Relaxed surfaces of Zr5Si3 (P63/mcm)

Miller indices refer to the conventional cell with roughly a = 7.9 Å, c = 5.6 Å. A slab's termination, or an adsorbate's site, needn't be the most stable one. Unless it was free, the lattice is the bulk crystal's, which may come from another functional.

A (11-22) slab (24 Si and 40 Zr atoms), relaxed in RPBE:
64
Lattice="9.8097 0 0 0 13.9321 0 0 0 23.1876" pbc="T T F"
Si 6.669 0 7.714
Zr 1.676 1.774 7.844
Zr 1.676 12.158 7.844
Zr 7.982 2.376 8.015
Si 5.959 4.238 7.954
Si 5.959 9.695 7.954
Zr 7.982 11.556 8.015
Zr 3.17 4.645 8.057
Zr 3.17 9.287 8.057
Si 0.429 4.2 8.374
Zr 5.718 6.966 8.39
Si 0.429 9.732 8.374
Zr 0.693 6.966 8.47
Si 9.539 0 8.672
Zr 4.873 1.767 8.774
Zr 4.873 12.166 8.774
Si 3.232 6.966 9.698
Zr 8.097 5.19 9.867
Zr 8.097 8.742 9.867
Si 2.74 2.736 10.194
Si 2.74 11.196 10.194
Zr 9.691 2.284 10.398
Zr 9.691 11.648 10.398
Zr 2.373 0 10.46
Zr 7.247 0 10.49
Zr 4.79 4.693 10.469
Zr 4.79 9.239 10.469
Si 6.893 2.736 10.665
Si 6.893 11.196 10.665
Zr 1.563 5.185 11.028
Zr 1.563 8.747 11.028
Si 6.411 6.966 11.145
Si 9.743 0 12.043
Zr 4.781 1.781 12.16
Zr 4.781 12.151 12.16
Si 9.261 4.23 12.522
Si 9.261 9.702 12.522
Zr 1.555 2.273 12.719
Zr 3.971 6.966 12.728
Zr 8.907 6.966 12.697
Zr 1.555 11.659 12.719
Zr 6.463 4.682 12.79
Zr 6.463 9.251 12.79
Si 3.605 4.23 12.994
Si 3.605 9.702 12.994
Zr 8.057 1.776 13.321
Zr 8.057 12.156 13.321
Si 3.112 0 13.489
Zr 1.471 5.199 14.413
Zr 1.471 8.733 14.413
Si 6.615 6.966 14.516
Zr 5.651 0 14.718
Zr 0.627 0 14.798
Si 5.915 2.766 14.814
Si 5.915 11.166 14.814
Zr 3.174 2.321 15.131
Zr 3.174 11.611 15.131
Si 0.385 2.729 15.234
Zr 8.172 4.59 15.172
Zr 8.172 9.342 15.172
Si 0.385 11.204 15.234
Zr 4.669 5.192 15.343
Zr 4.669 8.74 15.343
Si 9.485 6.966 15.474

A (11-22) slab with H added as an adsorbate (1 H, 24 Si and 40 Zr atoms), relaxed in RPBE with the first 32 atoms held:
65
Lattice="9.8097 0 0 0 13.9321 0 0 0 23.1876" pbc="T T F"
Si 6.669 0 6.464
Zr 1.676 1.774 6.594
Zr 1.676 12.158 6.594
Si 5.959 4.238 6.704
Si 5.959 9.695 6.704
Zr 7.982 2.376 6.765
Zr 3.17 4.645 6.807
Zr 3.17 9.287 6.807
Zr 7.982 11.556 6.765
Si 0.429 4.2 7.124
Zr 5.718 6.966 7.14
Si 0.429 9.732 7.124
Zr 0.693 6.966 7.22
Si 9.539 0 7.422
Zr 4.873 1.767 7.524
Zr 4.873 12.166 7.524
Si 3.232 6.966 8.448
Zr 8.097 5.19 8.617
Zr 8.097 8.742 8.617
Si 2.74 2.736 8.944
Si 2.74 11.196 8.944
Zr 9.691 2.284 9.148
Zr 9.691 11.648 9.148
Zr 2.373 0 9.21
Zr 7.247 0 9.24
Zr 4.79 4.693 9.219
Zr 4.79 9.239 9.219
Si 6.893 2.736 9.415
Si 6.893 11.196 9.415
Zr 1.563 5.185 9.778
Zr 1.563 8.747 9.778
Si 6.411 6.966 9.895
Si 9.743 0.004 10.79
Zr 4.784 1.782 10.911
Zr 4.78 12.158 10.909
Si 9.263 4.23 11.271
Si 9.271 9.701 11.293
Zr 8.907 6.962 11.436
Zr 1.555 2.28 11.467
Zr 6.464 4.68 11.54
Zr 3.969 6.97 11.475
Zr 6.468 9.253 11.537
Zr 1.552 11.665 11.475
Si 3.607 4.232 11.741
Si 3.601 9.705 11.715
Zr 8.057 1.779 12.066
Zr 8.053 12.162 12.068
Si 3.113 0.006 12.238
Zr 1.474 5.205 13.154
Zr 1.497 8.771 13.225
Si 6.634 6.962 13.26
Zr 0.643 0.013 13.545
Zr 5.636 0.003 13.472
Si 5.92 2.766 13.568
Si 5.91 11.175 13.557
Zr 3.177 2.324 13.875
Zr 8.184 4.588 13.917
Zr 8.163 9.338 13.923
Zr 3.139 11.577 13.9
Si 0.393 2.734 13.99
Si 0.324 11.246 13.961
Zr 4.671 5.193 14.087
Zr 4.68 8.754 14.069
Si 9.498 6.974 14.214
H 2.882 9.608 14.716

A (11-22) slab with H added as an adsorbate (1 H, 24 Si and 40 Zr atoms), relaxed in RPBE with the first 32 atoms held:
65
Lattice="9.8097 0 0 0 13.9321 0 0 0 23.1876" pbc="T T F"
Si 6.669 0 6.464
Zr 1.676 1.774 6.594
Zr 1.676 12.158 6.594
Si 5.959 4.238 6.704
Si 5.959 9.695 6.704
Zr 7.982 2.376 6.765
Zr 3.17 4.645 6.807
Zr 3.17 9.287 6.807
Zr 7.982 11.556 6.765
Si 0.429 4.2 7.124
Zr 5.718 6.966 7.14
Si 0.429 9.732 7.124
Zr 0.693 6.966 7.22
Si 9.539 0 7.422
Zr 4.873 1.767 7.524
Zr 4.873 12.166 7.524
Si 3.232 6.966 8.448
Zr 8.097 5.19 8.617
Zr 8.097 8.742 8.617
Si 2.74 2.736 8.944
Si 2.74 11.196 8.944
Zr 9.691 2.284 9.148
Zr 9.691 11.648 9.148
Zr 2.373 0 9.21
Zr 7.247 0 9.24
Zr 4.79 4.693 9.219
Zr 4.79 9.239 9.219
Si 6.893 2.736 9.415
Si 6.893 11.196 9.415
Zr 1.563 5.185 9.778
Zr 1.563 8.747 9.778
Si 6.411 6.966 9.895
Si 9.747 0 10.798
Zr 4.78 1.784 10.916
Zr 4.78 12.148 10.916
Si 9.26 4.226 11.267
Si 9.26 9.706 11.267
Zr 8.914 6.966 11.409
Zr 1.559 2.28 11.471
Zr 6.469 4.678 11.527
Zr 3.971 6.966 11.454
Zr 6.469 9.254 11.527
Zr 1.559 11.652 11.471
Si 3.626 4.238 11.784
Si 3.626 9.694 11.784
Zr 8.053 1.774 12.079
Zr 8.053 12.158 12.079
Si 3.111 0 12.246
Zr 1.444 5.209 13.13
Zr 1.444 8.723 13.131
Si 6.708 6.966 13.236
Zr 5.645 0 13.484
Zr 0.626 0 13.555
Si 5.888 2.792 13.563
Si 5.888 11.14 13.563
Zr 3.179 2.315 13.887
Zr 8.166 4.563 13.912
Zr 8.166 9.369 13.912
Zr 3.179 11.617 13.887
Si 0.397 2.732 13.988
Si 0.398 11.2 13.988
Zr 4.658 5.361 14.151
Si 9.435 6.966 14.185
Zr 4.657 8.571 14.152
H 4.401 6.966 15.414

A (11-22) slab with H added as an adsorbate (1 H, 24 Si and 40 Zr atoms), relaxed in RPBE with the first 32 atoms held:
65
Lattice="9.8097 0 0 0 13.9321 0 0 0 23.1876" pbc="T T F"
Si 6.669 0 6.464
Zr 1.676 1.774 6.594
Zr 1.676 12.158 6.594
Si 5.959 4.238 6.704
Si 5.959 9.695 6.704
Zr 7.982 2.376 6.765
Zr 3.17 4.645 6.807
Zr 3.17 9.287 6.807
Zr 7.982 11.556 6.765
Si 0.429 4.2 7.124
Zr 5.718 6.966 7.14
Si 0.429 9.732 7.124
Zr 0.693 6.966 7.22
Si 9.539 0 7.422
Zr 4.873 1.767 7.524
Zr 4.873 12.166 7.524
Si 3.232 6.966 8.448
Zr 8.097 5.19 8.617
Zr 8.097 8.742 8.617
Si 2.74 2.736 8.944
Si 2.74 11.196 8.944
Zr 9.691 2.284 9.148
Zr 9.691 11.648 9.148
Zr 2.373 0 9.21
Zr 7.247 0 9.24
Zr 4.79 4.693 9.219
Zr 4.79 9.239 9.219
Si 6.893 2.736 9.415
Si 6.893 11.196 9.415
Zr 1.563 5.185 9.778
Zr 1.563 8.747 9.778
Si 6.411 6.966 9.895
Si 9.752 0 10.78
Zr 4.776 1.782 10.901
Zr 4.776 12.15 10.901
Si 9.257 4.233 11.265
Si 9.257 9.699 11.265
Zr 8.903 6.966 11.441
Zr 1.552 2.279 11.47
Zr 6.462 4.68 11.539
Zr 3.969 6.966 11.477
Zr 6.462 9.252 11.539
Zr 1.552 11.653 11.47
Si 3.603 4.231 11.746
Si 3.603 9.701 11.746
Zr 8.059 1.767 12.076
Zr 8.059 12.166 12.076
Si 3.107 0 12.199
Zr 1.466 5.198 13.159
Zr 1.466 8.734 13.159
H 7.849 0 13.304
Si 6.63 6.966 13.279
Zr 5.626 0 13.451
Zr 0.688 0 13.554
Si 5.906 2.765 13.556
Si 5.906 11.168 13.556
Zr 3.167 2.312 13.877
Zr 8.175 4.573 13.91
Zr 8.175 9.36 13.91
Zr 3.167 11.62 13.877
Si 0.394 2.718 14
Si 0.394 11.215 14
Zr 4.667 5.197 14.093
Zr 4.667 8.735 14.093
Si 9.469 6.966 14.216
